Relaxed structures: Fm-3m Cu(111) on Pm-3m NbO(100)

10 cells of Cu(111) on 3 of NbO(100), with [1-21] along [010]; the film is strained by +0.0% and −3.7% in the plane and +1.3% along its normal. The learned potential PET-MAD placed the film on the substrate, for up to three pairs of terminations. DFT then relaxed up to 6 Å on each side of the interface, with the rest of the substrate held and the rest of the film rigid, and the same atoms of each slab alone.

The interface (Cu60Nb27O27), relaxed in r2SCAN+rVV10:
114
Lattice="4.2084 0 0 0 12.6252 0 0 0 38.4" pbc="T T F"
O 2.096 0.006 7.57
O 4.202 2.11 7.571
O 2.096 4.214 7.57
O 4.202 6.318 7.571
O 2.096 8.422 7.57
O 4.202 10.527 7.571
Nb 2.103 2.116 7.7
Nb 2.103 6.325 7.7
Nb 2.103 10.533 7.7
Nb 4.204 2.11 9.592
Nb 2.101 4.202 9.593
Nb 4.204 6.319 9.592
Nb 2.101 8.41 9.593
Nb 4.204 10.527 9.592
Nb 2.101 12.618 9.593
O 4.204 0.006 9.762
O 4.204 4.214 9.762
O 4.204 8.423 9.762
O 2.093 0.007 11.786
O 4.203 2.107 11.787
O 2.093 4.215 11.786
O 4.203 6.315 11.787
O 2.093 8.424 11.786
O 4.203 10.524 11.787
Nb 2.101 2.11 11.858
Nb 2.101 6.318 11.858
Nb 2.101 10.526 11.858
O 0.003 0.006 13.92
Nb 2.109 0.009 13.867
Nb 4.204 2.11 13.899
Nb 2.103 4.211 13.868
O 4.208 4.213 13.932
Nb 4.201 6.316 13.903
O 0.001 8.42 13.923
Nb 2.106 8.412 13.866
Nb 0 10.525 13.886
O 2.11 0.008 15.986
O 0.01 2.098 15.996
Nb 2.107 2.102 16.041
O 2.111 4.214 15.963
O 0.004 6.323 16.004
O 2.111 8.42 15.97
O 0.016 10.532 15.974
Nb 2.116 10.53 16.008
Nb 2.099 6.32 16.055
O 0.012 0.003 17.876
O 0.041 4.215 17.881
O 0.023 8.427 17.873
Nb 4.166 2.109 18.129
Nb 2.139 4.198 18.073
Nb 2.12 8.471 18.091
Nb 0.006 10.527 18.08
Nb 2.109 12.584 18.13
Nb 4.124 6.321 18.157
Cu 2.38 10.41 20.086
Cu 2.429 2.732 20.295
Cu 0.328 4.058 20.437
Cu 2.455 5.374 20.419
Cu 0.329 9.116 20.508
Cu 0.37 1.52 20.64
Cu 2.473 7.824 20.581
Cu 0.335 11.641 20.566
Cu 2.469 0.285 20.662
Cu 0.391 6.598 20.661
Cu 1.8 4.057 22.505
Cu 3.89 2.811 22.592
Cu 3.902 5.311 22.612
Cu 1.8 9.128 22.567
Cu 3.879 10.371 22.583
Cu 1.8 11.617 22.622
Cu 3.921 0.269 22.682
Cu 1.814 1.555 22.671
Cu 1.824 6.578 22.674
Cu 3.916 7.861 22.656
Cu 1.187 0.272 24.718
Cu 3.29 1.545 24.716
Cu 1.173 2.816 24.684
Cu 3.271 4.062 24.677
Cu 1.177 5.311 24.688
Cu 3.293 6.583 24.716
Cu 1.184 7.856 24.705
Cu 3.277 9.116 24.693
Cu 1.172 10.369 24.682
Cu 3.282 11.63 24.705
Cu 2.627 0.275 26.783
Cu 0.523 1.537 26.783
Cu 2.627 2.8 26.783
Cu 0.523 4.062 26.783
Cu 2.627 5.325 26.783
Cu 0.523 6.587 26.783
Cu 2.627 7.85 26.783
Cu 0.523 9.112 26.783
Cu 2.627 10.375 26.783
Cu 0.523 11.637 26.783
Cu 4.054 0.269 28.835
Cu 1.95 1.531 28.835
Cu 4.054 2.794 28.835
Cu 1.95 4.056 28.835
Cu 4.054 5.319 28.835
Cu 1.95 6.581 28.835
Cu 4.054 7.844 28.835
Cu 1.95 9.106 28.835
Cu 4.054 10.369 28.835
Cu 1.95 11.631 28.835
Cu 1.277 0.269 30.889
Cu 3.381 1.531 30.889
Cu 1.277 2.794 30.889
Cu 3.381 4.056 30.889
Cu 1.277 5.319 30.889
Cu 3.381 6.581 30.889
Cu 1.277 7.844 30.889
Cu 3.381 9.107 30.889
Cu 1.277 10.369 30.889
Cu 3.381 11.632 30.889

The strained slab of Fm-3m Cu(111) alone (Cu60), relaxed in r2SCAN+rVV10:
60
Lattice="4.2084 0 0 0 12.6252 0 0 0 24" pbc="T T F"
Cu 2.494 0.278 6.806
Cu 0.39 1.54 6.806
Cu 2.495 2.803 6.806
Cu 0.39 4.065 6.806
Cu 2.495 5.328 6.806
Cu 0.39 6.59 6.806
Cu 2.495 7.853 6.806
Cu 0.39 9.115 6.806
Cu 2.495 10.378 6.806
Cu 0.39 11.641 6.806
Cu 3.957 0.278 8.872
Cu 1.853 1.54 8.871
Cu 3.957 2.803 8.872
Cu 1.853 4.065 8.871
Cu 3.957 5.328 8.872
Cu 1.853 6.59 8.871
Cu 3.957 7.853 8.872
Cu 1.853 9.115 8.871
Cu 3.957 10.378 8.872
Cu 1.853 11.64 8.871
Cu 1.229 0.278 10.945
Cu 3.333 1.54 10.946
Cu 1.229 2.803 10.945
Cu 3.333 4.065 10.945
Cu 1.229 5.328 10.945
Cu 3.333 6.59 10.946
Cu 1.229 7.853 10.945
Cu 3.333 9.115 10.945
Cu 1.229 10.378 10.945
Cu 3.333 11.64 10.945
Cu 2.672 0.278 13.029
Cu 0.568 1.54 13.029
Cu 2.672 2.803 13.029
Cu 0.568 4.065 13.029
Cu 2.672 5.328 13.029
Cu 0.568 6.59 13.029
Cu 2.672 7.853 13.029
Cu 0.568 9.115 13.029
Cu 2.672 10.378 13.029
Cu 0.568 11.64 13.029
Cu 4.098 0.272 15.082
Cu 1.994 1.535 15.082
Cu 4.098 2.797 15.082
Cu 1.994 4.059 15.082
Cu 4.098 5.322 15.082
Cu 1.994 6.585 15.082
Cu 4.098 7.847 15.082
Cu 1.994 9.11 15.082
Cu 4.098 10.372 15.082
Cu 1.994 11.635 15.082
Cu 1.321 0.272 17.136
Cu 3.425 1.535 17.136
Cu 1.321 2.797 17.136
Cu 3.425 4.06 17.136
Cu 1.321 5.322 17.136
Cu 3.425 6.585 17.136
Cu 1.321 7.847 17.136
Cu 3.425 9.11 17.136
Cu 1.321 10.372 17.136
Cu 3.425 11.635 17.136
